Relaxed structures: amorphous Si0.8Sc0.2O1.16N0.5 on 4H-SiC

The learned potential PET-MAD made the insulator by melting and quenching. DFT then relaxed each cell, the stacks only partly.

A periodic stack with two interfaces, and hydrogen caps where the channel is cut (C120H24N25O58Sc9Si155), relaxed in r2SCAN:
391
Lattice="9.2284 5.328 0 -9.2284 5.328 0 0 0 45.4298" pbc="T T T"
Si -1.549 2.624 0.049
Si -4.666 2.709 0.023
Si 1.518 2.66 0.016
Si -3.036 5.378 0.019
Si 2.989 5.375 0.05
Si -1.53 8.047 0.033
Si 0.004 0.019 0.114
Si 1.518 8.033 0.057
C 3.103 1.846 0.58
C -1.559 4.415 0.631
C 1.483 4.445 0.585
C -7.643 4.489 0.644
C -4.599 4.476 0.61
C 4.565 4.49 0.584
C 7.62 4.504 0.601
C -0.016 7.09 0.618
C 6.105 7.123 0.579
C -3.071 7.158 0.64
C -0.004 1.788 0.704
C 3.042 7.143 0.674
Si 3.085 1.789 2.49
Si -4.612 4.444 2.507
Si -1.542 4.435 2.517
Si 1.525 4.44 2.503
Si 4.613 4.442 2.491
Si -7.671 4.451 2.523
Si 7.663 4.456 2.501
Si -3.076 7.117 2.512
Si -0.004 7.092 2.507
Si 3.068 7.113 2.536
Si 6.144 7.098 2.498
Si 0.001 1.776 2.553
C -1.538 0.888 3.142
C 1.538 0.888 3.142
C -6.152 3.552 3.142
C -3.076 3.552 3.142
C 0 3.552 3.142
C 3.076 3.552 3.142
C 6.152 3.552 3.142
C -4.614 6.216 3.142
C -1.538 6.216 3.142
C 1.538 6.216 3.142
C 4.614 6.216 3.142
C 0 8.88 3.142
Si -1.538 0.888 5.036
Si 1.538 0.888 5.036
Si -6.152 3.552 5.036
Si -3.076 3.552 5.036
Si 0 3.552 5.036
Si 3.076 3.552 5.036
Si 6.152 3.552 5.036
Si -4.614 6.216 5.036
Si -1.538 6.216 5.036
Si 1.538 6.216 5.036
Si 4.614 6.216 5.036
Si 0 8.88 5.036
C -3.076 1.776 5.666
C 0 1.776 5.666
C 3.076 1.776 5.666
C -7.69 4.44 5.666
C -4.614 4.44 5.666
C -1.538 4.44 5.666
C 1.538 4.44 5.666
C 4.614 4.44 5.666
C 7.69 4.44 5.666
C -3.076 7.104 5.666
C 0 7.104 5.666
C 3.076 7.104 5.666
Si -3.076 1.776 7.554
Si 0 1.776 7.554
Si 3.076 1.776 7.554
Si -7.69 4.44 7.554
Si -4.614 4.44 7.554
Si -1.538 4.44 7.554
Si 1.538 4.44 7.554
Si 4.614 4.44 7.554
Si 7.69 4.44 7.554
Si -3.076 7.104 7.554
Si 0 7.104 7.554
Si 3.076 7.104 7.554
C 0 0 8.178
C -4.614 2.664 8.178
C -1.538 2.664 8.178
C 1.538 2.664 8.178
C 4.614 2.664 8.178
C -6.152 5.328 8.178
C -3.076 5.328 8.178
C 0 5.328 8.178
C 3.076 5.328 8.178
C 6.152 5.328 8.178
C -1.538 7.992 8.178
C 1.538 7.992 8.178
Si 0 0 10.071
Si -4.614 2.664 10.071
Si -1.538 2.664 10.071
Si 1.538 2.664 10.071
Si 4.614 2.664 10.071
Si -6.152 5.328 10.071
Si -3.076 5.328 10.071
Si 0 5.328 10.071
Si 3.076 5.328 10.071
Si 6.152 5.328 10.071
Si -1.538 7.992 10.071
Si 1.538 7.992 10.071
C -3.076 1.776 10.702
C 0 1.776 10.702
C 3.076 1.776 10.702
C -7.69 4.44 10.702
C -4.614 4.44 10.702
C -1.538 4.44 10.702
C 1.538 4.44 10.702
C 4.614 4.44 10.702
C 7.69 4.44 10.702
C -3.076 7.104 10.702
C 0 7.104 10.702
C 3.076 7.104 10.702
H -3.076 1.776 11.772
H 0 1.776 11.772
H 3.076 1.776 11.772
H -7.69 4.44 11.772
H -4.614 4.44 11.772
H -1.538 4.44 11.772
H 1.538 4.44 11.772
H 4.614 4.44 11.772
H 7.69 4.44 11.772
H -3.076 7.104 11.772
H 0 7.104 11.772
H 3.076 7.104 11.772
H -3.076 1.776 15.632
H 0 1.776 15.632
H 3.076 1.776 15.632
H -7.69 4.44 15.632
H -4.614 4.44 15.632
H -1.538 4.44 15.632
H 1.538 4.44 15.632
H 4.614 4.44 15.632
H 7.69 4.44 15.632
H -3.076 7.104 15.632
H 0 7.104 15.632
H 3.076 7.104 15.632
C -3.076 1.776 16.702
C 0 1.776 16.702
C 3.076 1.776 16.702
C -7.69 4.44 16.702
C -4.614 4.44 16.702
C -1.538 4.44 16.702
C 1.538 4.44 16.702
C 4.614 4.44 16.702
C 7.69 4.44 16.702
C -3.076 7.104 16.702
C 0 7.104 16.702
C 3.076 7.104 16.702
Si 0 0 17.333
Si -4.614 2.664 17.333
Si -1.538 2.664 17.333
Si 1.538 2.664 17.333
Si 4.614 2.664 17.333
Si -6.152 5.328 17.333
Si -3.076 5.328 17.333
Si 0 5.328 17.333
Si 3.076 5.328 17.333
Si 6.152 5.328 17.333
Si -1.538 7.992 17.333
Si 1.538 7.992 17.333
C 0 0 19.227
C -4.614 2.664 19.227
C -1.538 2.664 19.227
C 1.538 2.664 19.227
C 4.614 2.664 19.227
C -6.152 5.328 19.227
C -3.076 5.328 19.227
C 0 5.328 19.227
C 3.076 5.328 19.227
C 6.152 5.328 19.227
C -1.538 7.992 19.227
C 1.538 7.992 19.227
Si -3.076 1.776 19.85
Si 0 1.776 19.85
Si 3.076 1.776 19.85
Si -7.69 4.44 19.85
Si -4.614 4.44 19.85
Si -1.538 4.44 19.85
Si 1.538 4.44 19.85
Si 4.614 4.44 19.85
Si 7.69 4.44 19.85
Si -3.076 7.104 19.85
Si 0 7.104 19.85
Si 3.076 7.104 19.85
C -3.076 1.776 21.738
C 0 1.776 21.738
C 3.076 1.776 21.738
C -7.69 4.44 21.738
C -4.614 4.44 21.738
C -1.538 4.44 21.738
C 1.538 4.44 21.738
C 4.614 4.44 21.738
C 7.69 4.44 21.738
C -3.076 7.104 21.738
C 0 7.104 21.738
C 3.076 7.104 21.738
Si -1.538 0.888 22.369
Si 1.538 0.888 22.369
Si -6.152 3.552 22.369
Si -3.076 3.552 22.369
Si 0 3.552 22.369
Si 3.076 3.552 22.369
Si 6.152 3.552 22.369
Si -4.614 6.216 22.369
Si -1.538 6.216 22.369
Si 1.538 6.216 22.369
Si 4.614 6.216 22.369
Si 0 8.88 22.369
C -1.538 0.888 24.262
C 1.538 0.888 24.262
C -6.152 3.552 24.262
C -3.076 3.552 24.262
C 0 3.552 24.262
C 3.076 3.552 24.262
C 6.152 3.552 24.262
C -4.614 6.216 24.262
C -1.538 6.216 24.262
C 1.538 6.216 24.262
C 4.614 6.216 24.262
C 0 8.88 24.262
Si 0.002 1.777 24.845
Si 3.06 1.775 24.876
Si -4.611 4.441 24.907
Si -1.526 4.438 24.921
Si 1.526 4.439 24.914
Si 4.626 4.433 24.855
Si -3.059 7.09 24.925
Si -0.006 7.103 24.907
Si 3.084 7.1 24.877
Si 6.15 7.087 24.905
Si -1.536 9.764 24.883
Si 1.547 9.751 24.881
C 0.002 1.757 26.675
C 3.034 1.76 26.746
C 4.65 4.381 26.706
C -4.602 4.43 26.818
C -0.005 7.095 26.788
C 3.122 7.059 26.752
C 6.15 7.051 26.836
C 1.578 9.702 26.751
C -1.506 9.763 26.765
C -1.498 4.401 26.854
C 1.526 4.434 26.858
C -3.033 7.058 26.873
Si -9.161 5.318 27.271
Si 3.127 5.274 27.286
Si -4.63 7.911 27.303
Si -1.508 2.583 27.355
Si 1.473 2.624 27.446
Si 6.181 5.226 27.444
Si -6.17 5.326 27.369
Si 1.59 7.909 27.44
Si 4.613 7.971 27.393
Si -3.04 5.252 27.518
Si 0.003 5.372 27.518
Si -1.49 8.035 27.486
O 0.255 0.186 28.851
O 4.482 2.62 28.932
O 3.375 5.032 28.925
O -1.422 2.372 29.026
O -4.599 2.678 29.044
O -6.202 5.513 28.983
O 1.148 2.554 29.057
O -2.918 4.969 29.141
N 1.652 7.627 29.086
N 6.096 4.793 29.167
O -0.068 5.653 29.241
N -1.207 8.24 29.239
Si 4.618 4.083 29.591
Si 0.167 7.341 29.754
Si -0.071 1.455 29.889
Si -1.829 9.568 30.253
Sc -2.167 3.706 30.391
Si -6.559 5.544 30.532
Si 4.074 8.178 30.539
Sc 2.36 5.216 30.696
O 8.067 5.646 30.698
O 1.25 0.956 31.075
N -6.38 3.967 31.064
O -0.309 2.697 31.156
N 4.173 4.103 31.179
O -5.41 6.406 31.295
N 3.283 6.89 31.351
O -3.767 3.001 31.47
N 0.355 7.713 31.483
Si 2.018 8.038 31.892
N -2.28 8.725 31.882
O 1.352 4.866 32.317
Si 0.564 2.063 32.438
Si 5.275 3.788 32.423
Si -0.953 7.739 32.677
O -1.11 6.015 32.864
Si -5.54 6.716 32.851
O 2.184 2.134 33.1
Sc 4.351 7.072 33.16
O -0.411 1.04 33.295
O -4.456 7.803 33.311
Si 0.139 5.077 33.431
N 2.431 7.906 33.52
N 4.848 5.01 33.587
N 0.029 3.379 33.735
O -5.338 5.41 33.751
Sc 2.362 3.947 34.279
N -0.335 8.153 34.304
Si -0.787 2.083 34.522
Si 1.29 7.409 34.644
N 1.094 5.689 34.731
O -2.337 2.47 34.895
O 7.092 4.716 35.211
Si 5.479 4.917 35.169
Si -5.275 5.224 35.373
O -4.538 3.76 35.583
O 4.871 6.432 35.589
O -0.041 1.455 35.784
O -6.829 5.355 35.801
Si -1.129 8.843 35.751
Si -3.59 2.507 35.979
O -4.385 6.403 35.992
O 4.894 3.733 36.102
O 2.061 7.726 36.083
O 2.287 3.451 36.153
Si -8.262 5.723 36.504
N 0.15 9.569 36.688
N -2.058 7.747 36.773
Si -3.783 7.671 36.864
Sc 1.815 5.71 37.101
Si 1.195 8.379 37.397
O -3.236 2.414 37.509
Si 1.698 2.956 37.607
O 0.436 4.047 37.623
O 1.396 1.371 37.745
N 0.358 6.943 37.67
Si -1.237 7.017 38.173
O -4.192 7.458 38.381
O 2.22 8.958 38.443
O -1.593 5.431 38.629
O 6.912 5.417 38.592
O 2.99 6.119 38.663
Si -2.517 1.712 38.804
O 2.61 3.407 38.834
O -1.188 2.666 38.947
Si -0.555 4.182 38.998
N -1.272 8.07 39.549
O -0.165 10.464 39.675
Si 7.532 4.424 39.825
Sc 3.126 7.808 39.808
Sc 3.827 2.21 39.999
O -4.841 4.074 40.112
O 5.864 7.203 40.134
O 0.454 4.407 40.197
Sc 2.419 4.998 40.364
Si 0.642 0.851 40.539
O -7.053 6.393 40.477
O 1.285 6.975 40.5
Si -0.199 7.495 40.832
Si -3.713 4.624 41.016
N 3.996 3.814 41.218
N 6.707 4.661 41.306
O -4.247 6.148 41.5
N -0.331 1.612 41.615
O 3.657 6.649 41.571
N -2.322 4.067 41.661
O -1.102 6.487 41.731
O 0.111 8.874 41.688
Sc -2.479 1.49 41.853
Si 5.33 4.095 42.24
Si -1.596 5.267 42.687
Si -4.344 6.424 43.142
Si 4.021 6.453 43.1
Si 0.045 1.625 43.22
Si 0.054 9.035 43.261
N 5.511 5.528 43.448
N -4.286 8.085 43.568
O -0.32 5.081 43.738
N -2.952 5.604 43.749
O -1.383 2.302 43.844
O 1.294 2.486 43.819
N -9.142 5.334 43.814
O -5.675 5.655 43.773
O 4.388 7.901 43.812
O 2.86 5.597 43.861
O 1.353 8.222 43.864
O -1.272 8.273 43.855
Si 4.667 2.761 45.322
Si 6.019 5.391 45.254
Si -0.07 5.299 45.362
Si -6.078 5.415 45.382

A periodic stack with two interfaces, and hydrogen caps where the channel is cut (C120H24N25O58Sc9Si155), relaxed in r2SCAN:
391
Lattice="9.2284 5.328 0 -9.2284 5.328 0 0 0 46.686" pbc="T T T"
Si 4.6 2.664 0.044
Si -6.145 5.347 0.055
Si -0.01 5.343 0.095
Si -1.563 2.649 0.286
C 0.017 1.757 0.476
C 4.612 4.474 0.542
C -4.605 4.421 0.569
C 1.529 4.425 0.637
C -3.092 7.084 0.627
C -0.019 7.131 0.627
C 3.071 7.127 0.588
C -1.532 9.747 0.613
C 1.556 9.739 0.605
C 3.044 1.804 0.662
C -1.547 4.429 0.669
C 6.15 7.093 0.685
Si 0.01 1.77 2.503
Si 3.066 1.788 2.517
Si -4.614 4.433 2.478
Si 1.545 4.431 2.508
Si 4.612 4.45 2.478
Si -3.08 7.098 2.507
Si 0.003 7.119 2.501
Si 3.071 7.115 2.474
Si 6.145 7.102 2.549
Si 1.542 9.747 2.494
Si -1.535 9.757 2.498
Si -1.544 4.44 2.559
C -1.538 0.888 3.142
C 1.538 0.888 3.142
C -6.152 3.552 3.142
C -3.076 3.552 3.142
C 0 3.552 3.142
C 3.076 3.552 3.142
C 6.152 3.552 3.142
C -4.614 6.216 3.142
C -1.538 6.216 3.142
C 1.538 6.216 3.142
C 4.614 6.216 3.142
C 0 8.88 3.142
Si -1.538 0.888 5.036
Si 1.538 0.888 5.036
Si -6.152 3.552 5.036
Si -3.076 3.552 5.036
Si 0 3.552 5.036
Si 3.076 3.552 5.036
Si 6.152 3.552 5.036
Si -4.614 6.216 5.036
Si -1.538 6.216 5.036
Si 1.538 6.216 5.036
Si 4.614 6.216 5.036
Si 0 8.88 5.036
C -3.076 1.776 5.666
C 0 1.776 5.666
C 3.076 1.776 5.666
C -7.69 4.44 5.666
C -4.614 4.44 5.666
C -1.538 4.44 5.666
C 1.538 4.44 5.666
C 4.614 4.44 5.666
C 7.69 4.44 5.666
C -3.076 7.104 5.666
C 0 7.104 5.666
C 3.076 7.104 5.666
Si -3.076 1.776 7.554
Si 0 1.776 7.554
Si 3.076 1.776 7.554
Si -7.69 4.44 7.554
Si -4.614 4.44 7.554
Si -1.538 4.44 7.554
Si 1.538 4.44 7.554
Si 4.614 4.44 7.554
Si 7.69 4.44 7.554
Si -3.076 7.104 7.554
Si 0 7.104 7.554
Si 3.076 7.104 7.554
C 0 0 8.178
C -4.614 2.664 8.178
C -1.538 2.664 8.178
C 1.538 2.664 8.178
C 4.614 2.664 8.178
C -6.152 5.328 8.178
C -3.076 5.328 8.178
C 0 5.328 8.178
C 3.076 5.328 8.178
C 6.152 5.328 8.178
C -1.538 7.992 8.178
C 1.538 7.992 8.178
Si 0 0 10.071
Si -4.614 2.664 10.071
Si -1.538 2.664 10.071
Si 1.538 2.664 10.071
Si 4.614 2.664 10.071
Si -6.152 5.328 10.071
Si -3.076 5.328 10.071
Si 0 5.328 10.071
Si 3.076 5.328 10.071
Si 6.152 5.328 10.071
Si -1.538 7.992 10.071
Si 1.538 7.992 10.071
C -3.076 1.776 10.702
C 0 1.776 10.702
C 3.076 1.776 10.702
C -7.69 4.44 10.702
C -4.614 4.44 10.702
C -1.538 4.44 10.702
C 1.538 4.44 10.702
C 4.614 4.44 10.702
C 7.69 4.44 10.702
C -3.076 7.104 10.702
C 0 7.104 10.702
C 3.076 7.104 10.702
H -3.076 1.776 11.772
H 0 1.776 11.772
H 3.076 1.776 11.772
H -7.69 4.44 11.772
H -4.614 4.44 11.772
H -1.538 4.44 11.772
H 1.538 4.44 11.772
H 4.614 4.44 11.772
H 7.69 4.44 11.772
H -3.076 7.104 11.772
H 0 7.104 11.772
H 3.076 7.104 11.772
H -3.076 1.776 15.632
H 0 1.776 15.632
H 3.076 1.776 15.632
H -7.69 4.44 15.632
H -4.614 4.44 15.632
H -1.538 4.44 15.632
H 1.538 4.44 15.632
H 4.614 4.44 15.632
H 7.69 4.44 15.632
H -3.076 7.104 15.632
H 0 7.104 15.632
H 3.076 7.104 15.632
C -3.076 1.776 16.702
C 0 1.776 16.702
C 3.076 1.776 16.702
C -7.69 4.44 16.702
C -4.614 4.44 16.702
C -1.538 4.44 16.702
C 1.538 4.44 16.702
C 4.614 4.44 16.702
C 7.69 4.44 16.702
C -3.076 7.104 16.702
C 0 7.104 16.702
C 3.076 7.104 16.702
Si 0 0 17.333
Si -4.614 2.664 17.333
Si -1.538 2.664 17.333
Si 1.538 2.664 17.333
Si 4.614 2.664 17.333
Si -6.152 5.328 17.333
Si -3.076 5.328 17.333
Si 0 5.328 17.333
Si 3.076 5.328 17.333
Si 6.152 5.328 17.333
Si -1.538 7.992 17.333
Si 1.538 7.992 17.333
C 0 0 19.227
C -4.614 2.664 19.227
C -1.538 2.664 19.227
C 1.538 2.664 19.227
C 4.614 2.664 19.227
C -6.152 5.328 19.227
C -3.076 5.328 19.227
C 0 5.328 19.227
C 3.076 5.328 19.227
C 6.152 5.328 19.227
C -1.538 7.992 19.227
C 1.538 7.992 19.227
Si -3.076 1.776 19.85
Si 0 1.776 19.85
Si 3.076 1.776 19.85
Si -7.69 4.44 19.85
Si -4.614 4.44 19.85
Si -1.538 4.44 19.85
Si 1.538 4.44 19.85
Si 4.614 4.44 19.85
Si 7.69 4.44 19.85
Si -3.076 7.104 19.85
Si 0 7.104 19.85
Si 3.076 7.104 19.85
C -3.076 1.776 21.738
C 0 1.776 21.738
C 3.076 1.776 21.738
C -7.69 4.44 21.738
C -4.614 4.44 21.738
C -1.538 4.44 21.738
C 1.538 4.44 21.738
C 4.614 4.44 21.738
C 7.69 4.44 21.738
C -3.076 7.104 21.738
C 0 7.104 21.738
C 3.076 7.104 21.738
Si -1.538 0.888 22.369
Si 1.538 0.888 22.369
Si -6.152 3.552 22.369
Si -3.076 3.552 22.369
Si 0 3.552 22.369
Si 3.076 3.552 22.369
Si 6.152 3.552 22.369
Si -4.614 6.216 22.369
Si -1.538 6.216 22.369
Si 1.538 6.216 22.369
Si 4.614 6.216 22.369
Si 0 8.88 22.369
C -1.538 0.888 24.262
C 1.538 0.888 24.262
C -6.152 3.552 24.262
C -3.076 3.552 24.262
C 0 3.552 24.262
C 3.076 3.552 24.262
C 6.152 3.552 24.262
C -4.614 6.216 24.262
C -1.538 6.216 24.262
C 1.538 6.216 24.262
C 4.614 6.216 24.262
C 0 8.88 24.262
Si -0.002 1.768 24.882
Si 3.077 1.784 24.85
Si -4.606 4.439 24.895
Si -1.537 4.437 24.895
Si 1.528 4.443 24.904
Si 4.608 4.44 24.924
Si -3.079 7.112 24.907
Si 0.012 7.114 24.918
Si 3.081 7.099 24.896
Si 6.158 7.093 24.892
Si -1.537 9.759 24.882
Si 1.531 9.766 24.877
C 3.069 1.797 26.701
C 0 1.749 26.785
C -7.703 4.448 26.764
C -4.595 4.442 26.803
C -1.533 4.44 26.788
C 1.502 4.44 26.819
C -3.082 7.127 26.839
C 0.043 7.142 26.847
C 3.103 7.093 26.757
C 6.19 7.066 26.768
C -1.54 9.744 26.768
C 4.593 4.434 26.858
Si 1.525 2.654 27.327
Si -6.161 5.348 27.288
Si -1.529 2.643 27.413
Si -3.053 5.346 27.39
Si 6.154 5.297 27.426
Si -0.017 5.365 27.443
Si 4.668 7.936 27.414
Si 1.651 8.031 27.446
Si -0.024 10.625 27.383
Si 4.56 2.652 27.454
Si 3.038 5.345 27.486
Si -1.52 8.001 27.46
O -6.276 5.539 28.899
O 1.584 2.449 29.021
O -1.451 2.614 29.04
O 1.999 8.266 29.045
O 4.255 2.457 29.106
O 6.344 5.059 29.053
O 8.96 5.219 29.092
O 2.828 5.359 29.06
O -2.807 5.478 29.075
O -0.226 5.581 29.087
N 4.783 7.872 29.078
N -1.526 8.017 29.302
Si -6.28 6.969 29.65
Si -1.505 6.318 29.837
Si -1.609 9.712 29.812
Si 3.401 8.295 29.958
Sc -3.063 3.655 30.308
Sc -0.002 1.73 30.382
O -5.14 4.222 30.76
Sc 2.329 5.524 30.991
O 2.316 1.346 31.092
O 7.667 5.003 31.316
O -1.711 5.783 31.339
O 3.022 7.385 31.262
O -1.027 2.923 31.441
O 3.348 4.081 31.756
O 0.715 5.584 32.052
O -3.257 3.509 32.279
O 0.377 0.751 32.414
Sc -5.332 3.36 32.678
Si -7.175 6.222 32.749
Si -0.686 5.636 32.809
Si -1.783 3.075 32.897
Si 8.104 5.529 32.907
Si 3.256 3.595 33.274
O 2.221 2.349 33.411
N -6.361 4.964 33.432
O -1.074 7.046 33.471
N -2.032 1.497 33.582
O 4.756 3.068 33.733
N -1.031 4.268 33.834
O -1.013 9.592 33.833
O 4.422 7.223 33.897
O 2.708 4.746 34.275
Si -0.93 8.167 34.643
Si 5.803 7.26 34.67
O -3.114 3.541 35.052
O 0.544 7.99 35.254
Si -3.978 8.289 35.274
Sc -5.836 5.106 35.478
Si -1.633 4.085 35.722
N -2.307 8.177 35.67
O -4.159 6.644 35.796
Si 2.851 4.734 35.904
O -7.079 6.412 35.985
O 4.383 4.051 36.085
O 5.821 6.59 36.117
N -1.342 5.616 36.287
Si -2.583 6.65 36.489
O 1.926 3.566 36.559
Si 1.469 7.703 36.589
N 2.778 8.827 36.609
N 2.354 6.153 36.678
N -1.506 3.04 37.148
Si 2.177 2.116 37.213
Si -2.976 2.157 37.451
O -4.1 3.351 37.986
N 0.432 7.759 37.972
O -2.856 6.545 38.138
Si 3.481 8.642 38.148
N -5.633 7.072 38.259
Si 2.465 5.878 38.427
N 1.101 1.709 38.492
O 5.817 3.507 38.693
O 3.69 4.836 38.657
Sc -0.575 6.219 38.713
N 6.112 6.359 38.676
O 1.068 5.035 38.773
Si -4.09 7.384 38.888
Sc -0.26 3.132 39.038
O -6.435 4.587 39.054
Si 5.262 4.965 39.118
Si -6.812 6.213 39.238
N 2.956 7.375 39.188
Sc 1.116 8.563 39.743
O -0.78 4.831 40.501
O -4.112 6.966 40.481
Sc 5.643 7.176 40.473
O 0.449 10.309 40.589
O -1.659 2.487 40.69
N 5.383 5.234 40.786
O 0.187 7.106 40.754
N -6.695 6.486 40.893
Si -5.347 7.216 41.535
Si -0.218 5.814 41.666
Si -8.058 5.855 41.716
O 3.701 3.467 41.843
Si 5.003 4.404 42.168
Si -1.305 2.386 42.288
N 0.371 1.945 42.374
O -3.084 8.681 42.744
O -2.691 1.645 42.781
N 1.081 5.134 42.777
O -7.574 4.837 42.933
N -1.459 6.321 42.864
O -5.289 6.58 43.02
O -0.495 8.837 42.988
O 4.591 5.48 43.308
Si 0.73 3.369 43.404
Si -1.793 7.952 43.371
N -1.034 3.584 43.515
Si 0.739 9.272 43.934
Si -1.461 5.137 44.114
Si 5.559 6.536 44.077
Si 1.334 6.061 44.277
Si -5.968 7.023 44.404
N 1.771 2.673 44.716
N 1.367 7.843 44.755
N 4.88 7.772 44.918
O -2.805 5.237 45.045
O -1.802 7.954 45.025
O 0.152 10.334 45.042
N -0.057 5.407 45.103
O 2.646 5.489 45.071
O 6.456 5.547 45.072
O -6.163 5.577 45.138
O -4.773 7.88 45.118
Si 1.565 2.705 46.525
Si 4.641 7.959 46.535
Si -1.587 7.975 46.639
Si 1.53 7.966 46.563
Si 0.02 10.573 46.638
Si -3.074 5.309 46.66
Si 3.02 5.371 46.658
Si 6.206 5.35 46.668
